Relaxed structures from a DFT study of interstitial O in amorphous Ga-Zn oxide (Ga:Zn = 5:1)

They can include metastable forms and reference structures, such as a clean host or a free molecule. Learned potentials proposed many of the starting structures, and made any amorphous part.

A periodic cell (Ga60O103Zn12, charge -2), relaxed in HSE06:
175
Lattice="12.8299 0 0 0 12.8299 0 0 0 12.8299" pbc="T T T"
Ga 5.541 3.602 0.137
Ga 1.166 7.587 0.08
O 9.52 8.497 0.089
O 10.037 12.334 0.133
O 10.085 4.786 0.194
O 12.179 6.655 0.313
O 0.076 4.015 0.37
Ga 5.498 6.836 0.413
O 2.87 3.214 0.588
Ga 11.219 8.233 0.568
O 3.79 0.675 0.702
O 0.054 11.654 0.711
Ga 0.377 2.232 0.756
Ga 8.579 4.055 0.949
O 4.764 5.173 0.902
O 4.194 7.995 0.93
Ga 7.179 1.301 1.046
O 11.517 1.532 1.006
Ga 3.779 11.769 0.953
Ga 2.934 4.992 1.112
O 5.526 11.106 1.131
O 8.835 2.218 1.185
Ga 11.642 5.062 1.284
Ga 8.821 11.418 1.296
O 2.793 10.307 1.438
Ga 8.363 8.28 1.46
Ga 11.506 12.537 1.52
O 5.892 2.546 1.586
O 6.865 7.164 1.586
Ga 3.182 1.877 1.831
Zn 0.829 10.022 1.767
O 1.528 7.954 1.948
O 7.551 12.638 2.047
O 1.37 1.583 2.202
O 7.945 9.954 2.17
O 11.29 8.757 2.361
O 10.294 11.475 2.508
Zn 10.213 2.183 2.622
O 8.006 4.482 2.609
O 9.127 6.979 2.582
Zn 3.496 8.748 2.553
O 11.108 3.876 2.722
O 2.174 5.131 2.788
Ga 6.503 11.064 2.798
O 12.102 6.131 2.948
Ga 1.078 6.615 3.128
Zn 6.406 3.453 3.247
Ga 7.42 6.174 3.156
O 12.016 0.481 3.33
O 3.732 2.458 3.446
Ga 10.633 7.444 3.481
O -0.001 10.456 3.503
O 4.539 12.402 3.529
O 5.349 9.799 3.699
Ga 10.981 10.244 3.689
Ga 0.855 1.005 3.93
O 5.978 5.151 3.976
O 9.463 1.142 4.187
Zn 2.39 3.764 4.197
O 2.77 9.75 4.212
O 6.409 1.803 4.268
Ga 11.36 4.794 4.314
Ga 4.67 1.182 4.391
O 4.23 7.342 4.461
O 7.194 11.71 4.513
Ga 7.758 0.635 4.603
O 7.272 7.393 4.597
O 10.049 8.911 4.607
Ga 4.162 10.967 4.584
Ga 10.964 0.304 4.833
O 1.368 7.092 4.84
Ga 1.206 10.717 4.784
O 1.799 12.457 4.771
O 1.059 2.56 4.868
O 10.492 6.303 4.969
Ga 5.734 8.483 5.014
Ga 4.772 5.717 5.174
O 10.916 11.392 5.376
O 10.61 3.53 5.519
O 0.042 4.816 5.51
Ga 2.719 8.259 5.52
O 3.601 4.369 5.644
Ga 8.541 8.408 5.567
O 12.237 1.038 5.961
Ga 12.427 2.996 6.017
O 7.058 9.414 5.982
O 3.945 1.409 6.106
O 1.263 9.586 6.204
O 4.162 11.421 6.349
O 4.41 8.826 6.448
Ga 7.24 11.309 6.377
O 7.514 0.409 6.503
Ga 1.071 6.009 6.536
Zn 2.724 12.749 6.614
Ga 10.849 6.759 6.694
Ga 4.296 3.073 6.763
O 6.185 3.215 6.943
O 5.38 6.067 6.982
O 2.55 7.094 7.007
O 9.391 7.789 7.091
O 12.562 7.266 7.216
O 8.823 10.655 7.184
Ga 10.54 11.216 7.201
Ga 10.034 3.816 7.335
Ga 7.327 1.848 7.625
O 8.334 5.276 7.597
Ga 0.241 9.003 7.575
O 1.158 12.144 7.649
Ga 12.575 0.62 7.771
O 11.73 2.87 7.757
Ga 6.605 4.865 7.76
Ga 4.617 10.233 7.832
Ga 4.183 7.246 7.894
O 9.002 2.445 8.019
O 1.245 4.758 7.99
O 10.782 5.43 7.967
O 6.377 10.833 8.043
O 11.5 9.867 8.07
O 10.94 12.723 8.128
O 3.855 3.391 8.524
Ga 7.809 9.705 8.509
Ga 8.945 6.699 8.768
O 7.471 7.942 9.006
O 4.579 8.696 8.977
O 1.313 9.283 9.027
O 3.523 11.355 9.042
O 0.693 1.525 9.096
Zn 0.117 3.449 9.13
Ga 2.671 4.738 9.145
Ga 1.689 11.085 9.091
O 6.373 1.529 9.211
O 3.504 6.319 9.41
Zn 11.978 6.262 9.416
Zn 10.033 1.333 9.463
O 6.271 4.382 9.529
O 10.515 7.548 9.576
Ga 10.614 9.332 9.679
Ga 5.109 2.775 9.798
O 8.974 10.132 9.853
Zn 2.188 7.71 10.014
O 8.759 0.033 10.294
Zn 5.929 8.106 10.273
O 3.728 1.233 10.44
O 8.862 5.564 10.385
O 0.682 6.56 10.496
O 1.871 3.857 10.616
O 11.902 4.512 10.556
Ga 4.109 12.274 10.578
Ga 7.081 0.56 10.659
Ga 0.324 0.719 10.703
O 0.893 11.724 10.658
O 5.92 11.952 10.817
O 11.388 0.728 10.856
Ga 7.142 5.22 10.929
O 9.55 2.715 10.977
O 11.112 10.478 11.055
Ga 10.14 4.393 11.153
Ga 9.446 11.433 11.254
O 4.568 3.41 11.436
O 6.099 6.613 11.506
Ga 2.86 2.465 11.604
Ga 0.676 5.023 11.612
O 2.299 8.538 11.749
O 5.491 9.239 11.785
Ga 12.694 10.8 11.923
O 3.578 11.198 11.978
O 1.229 1.572 12.061
O 6.719 1.466 12.152
Zn 10.209 1.463 12.29
Ga 6.256 10.809 12.258
O 8.045 10.955 12.432
O 7.217 4.309 12.533
Ga 3.729 9.338 12.495
O 1.967 5.905 12.721
O 12.776 9.138 12.797
